Relaxed structures: Pnma SrNbO3(010) on Fm-3m Ag(100)

1 cell of SrNbO3(010) on 4 of Ag(100), with [001] along [011]; the film is strained by +1.7% and +1.6% in the plane and −0.9% along its normal. The learned potential PET-MAD placed the film on the substrate, for up to three pairs of terminations. DFT then relaxed up to 6 Å on each side of the interface, with the rest of the substrate held and the rest of the film rigid, and the same atoms of each slab alone.

The interface (24 Ag, 6 Nb, 18 O and 6 Sr atoms), relaxed in r2SCAN+rVV10:
54
Lattice="5.7737 0 0 0 5.7737 0 0 0 35.84" pbc="T T F"
Ag 1.441 1.445 6.72
Ag 4.328 1.445 6.72
Ag 1.441 4.332 6.72
Ag 4.328 4.332 6.72
Ag 2.885 0 8.728
Ag 5.772 0 8.728
Ag 2.885 2.887 8.728
Ag 5.772 2.887 8.728
Ag 1.444 1.445 10.773
Ag 4.331 1.445 10.773
Ag 1.444 4.332 10.773
Ag 4.331 4.332 10.773
Ag 0.001 0.003 12.807
Ag 2.888 0.003 12.812
Ag 0.001 2.889 12.808
Ag 2.888 2.889 12.812
Ag 1.445 1.447 14.821
Ag 4.331 4.333 14.822
Ag 4.331 1.447 14.861
Ag 1.446 4.334 14.861
Ag 0.001 0.004 16.83
Ag 2.89 0.006 16.846
Ag 0.002 2.891 16.832
Ag 2.887 2.891 16.847
Nb 4.329 1.439 19.31
Nb 1.429 4.327 19.312
O 5.761 2.878 19.367
O 5.767 5.767 19.353
O 2.879 2.88 19.511
O 2.875 5.764 19.5
Sr 1.427 1.438 21.096
Sr 4.328 4.327 21.096
O 4.455 1.412 21.282
O 1.29 4.324 21.282
O 2.918 2.916 23.141
O 2.829 0.029 23.167
Nb 4.305 1.425 23.246
Nb 1.441 4.309 23.247
O 0.031 2.827 23.405
O 5.715 5.714 23.427
Sr 1.419 1.367 25.193
Sr 4.321 4.255 25.19
O 4.072 1.493 25.268
O 1.677 4.33 25.268
O 5.693 5.712 27.042
O 0.054 2.822 27.081
Nb 4.299 1.462 27.269
Nb 1.448 4.344 27.273
O 2.794 0.088 27.406
O 2.952 2.972 27.441
Sr 1.304 1.545 28.995
Sr 4.443 4.473 28.997
O 4.63 1.312 29.22
O 1.113 4.275 29.221

The strained slab of Pnma SrNbO3(010) alone (6 Nb, 18 O and 6 Sr atoms), relaxed in r2SCAN+rVV10:
30
Lattice="5.7737 0 0 0 5.7737 0 0 0 23.04" pbc="T T F"
O 5.758 2.883 6.541
O 5.76 5.77 6.526
Nb 4.338 1.439 6.631
Nb 1.406 4.33 6.632
O 2.873 2.883 6.673
O 2.87 5.77 6.664
Sr 1.44 1.445 8.368
Sr 4.303 4.33 8.367
O 4.463 1.415 8.536
O 1.283 4.328 8.537
O 2.819 0.042 10.412
O 2.929 2.929 10.385
Nb 4.309 1.428 10.523
Nb 1.438 4.313 10.524
O 0.041 2.82 10.659
O 5.707 5.708 10.681
Sr 1.42 1.366 12.458
O 4.073 1.491 12.532
O 1.678 4.329 12.533
Sr 4.322 4.254 12.454
O 0.056 2.821 14.345
O 5.694 5.71 14.307
Nb 4.3 1.46 14.534
Nb 1.449 4.343 14.538
O 2.795 0.086 14.671
O 2.953 2.97 14.705
Sr 1.305 1.544 16.26
Sr 4.444 4.471 16.261
O 4.631 1.311 16.484
O 1.115 4.274 16.486

The interface (24 Ag, 6 Nb, 18 O and 6 Sr atoms), relaxed in r2SCAN+rVV10:
54
Lattice="5.7737 0 0 0 5.7737 0 0 0 38.4" pbc="T T F"
Ag 1.441 1.445 7.67
Ag 4.328 1.445 7.67
Ag 1.441 4.332 7.67
Ag 4.328 4.332 7.67
Ag 2.885 0 9.678
Ag 5.772 0 9.678
Ag 2.885 2.887 9.678
Ag 5.772 2.887 9.678
Ag 1.444 1.445 11.723
Ag 4.331 1.445 11.723
Ag 1.444 4.332 11.723
Ag 4.331 4.332 11.723
Ag 0.001 0.004 13.769
Ag 2.888 0.003 13.768
Ag 0.001 2.89 13.769
Ag 2.888 2.89 13.768
Ag 4.338 1.447 15.792
Ag 1.439 1.45 15.8
Ag 1.439 4.334 15.792
Ag 4.338 4.337 15.8
Ag 2.888 0.009 17.809
Ag 2.889 2.896 17.808
Ag 0.01 0.003 17.857
Ag 5.768 2.89 17.856
Sr 1.476 1.448 20.675
Sr 4.309 4.336 20.678
O 3.922 1.129 20.918
O 1.867 4 20.919
O 0.118 5.697 22.544
O 5.67 2.811 22.562
Nb 4.32 1.292 22.733
Nb 1.467 4.179 22.732
O 2.822 2.616 23.096
O 2.966 5.502 23.08
Sr 1.453 1.193 24.77
O 4.616 1.229 24.753
O 1.173 4.148 24.754
Sr 4.333 4.083 24.77
O 2.814 2.591 26.602
O 2.977 5.475 26.627
Nb 4.345 1.224 26.755
Nb 1.444 4.112 26.755
O 5.699 2.751 26.861
O 0.091 5.641 26.883
O 4.204 1.233 28.742
O 1.582 4.096 28.743
Sr 1.436 1.261 28.885
Sr 4.347 4.149 28.886
O 0.003 2.688 30.627
O 0.008 5.578 30.614
Nb 4.312 1.255 30.661
O 2.897 2.695 30.737
Nb 1.467 4.139 30.662
O 2.887 5.578 30.729

The strained slab of Pnma SrNbO3(010) alone (6 Nb, 18 O and 6 Sr atoms), relaxed in r2SCAN+rVV10:
30
Lattice="5.7737 0 0 0 5.7737 0 0 0 23.04" pbc="T T F"
O 4.055 1.444 6.583
O 1.736 3.917 6.582
Sr 1.558 1.338 6.781
Sr 4.233 4.025 6.781
O 0.018 5.573 8.241
O 5.773 2.687 8.439
Nb 4.353 1.225 8.483
Nb 1.437 4.126 8.484
O 2.906 5.554 8.603
O 2.883 2.666 8.8
O 4.567 1.167 10.485
O 1.226 4.214 10.485
Sr 1.462 1.205 10.572
Sr 4.327 4.087 10.574
O 2.817 2.605 12.349
O 2.979 5.489 12.374
Nb 4.348 1.238 12.502
Nb 1.447 4.127 12.502
O 5.702 2.766 12.608
O 0.093 5.655 12.63
O 4.207 1.247 14.489
O 1.585 4.11 14.49
Sr 1.438 1.276 14.632
Sr 4.35 4.164 14.633
Nb 4.315 1.27 16.408
O 0.005 2.703 16.374
Nb 1.47 4.153 16.409
O 0.01 5.593 16.361
O 2.899 2.709 16.484
O 2.889 5.593 16.476
